Relaxed crystal structures

MoO3 (P63), relaxed in HSE06:
{"group": "P6_3", "cell": {"a": 4.947, "c": 4.638}, "sites": [["Mo", "2b", "1/3", "2/3", 0.172], ["O", "6c", 0.3772, -0.0023, -0.0023]]}

MoO3 (P63), relaxed in HSEsol:
{"group": "P6_3", "cell": {"a": 4.894, "c": 4.579}, "sites": [["Mo", "2b", "1/3", "2/3", 0.177], ["O", "6c", 0.3759, -0.0004, -0.0015]]}

MoO3 (P212121), relaxed in HSE06:
{"group": "P2_12_12_1", "cell": {"a": 5.048, "b": 8.504, "c": 4.621}, "sites": [["Mo", "4a", 0.1821, 0.3218, 0.2447], ["O", "4a", 0.13, 0.4947, 0.0622], ["O", "4a", 0.0532, 0.1877, 0.0014], ["O", "4a", 0.9253, 0.3117, 0.5109]]}

MoO3 (P21/c), relaxed in HSE06:
{"group": "P2_1/n", "cell": {"a": 4.892, "b": 4.898, "c": 8.588, "beta": 86.33}, "sites": [["Mo", "4e", -0.0023, 0.0948, 0.3209], ["O", "4e", 0.8374, 0.1847, 0.4997], ["O", "4e", 0.2903, 0.3105, 0.3098], ["O", "4e", 0.7033, 0.7528, 0.3099]]}

MoO3 (P31c), relaxed in HSE06:
{"group": "P31c", "cell": {"a": 5.048, "c": 9.179}, "sites": [["Mo", "2a", 0, 0, 0.087], ["Mo", "2b", "1/3", "2/3", 0.3364], ["O", "6c", 0.9376, 0.6657, 0.0018], ["O", "6c", 0.0623, 0.3382, 0.2473]]}

MoO2 (P31m), relaxed in HSE06:
{"group": "P31m", "cell": {"a": 5.046, "c": 5.63}, "sites": [["Mo", "3c", 0.2866, 0, 0.5], ["O", "1a", 0, 0, 0.7464], ["O", "2b", "1/3", "2/3", 0.671], ["O", "3c", 0.6601, 0, 0.302]]}
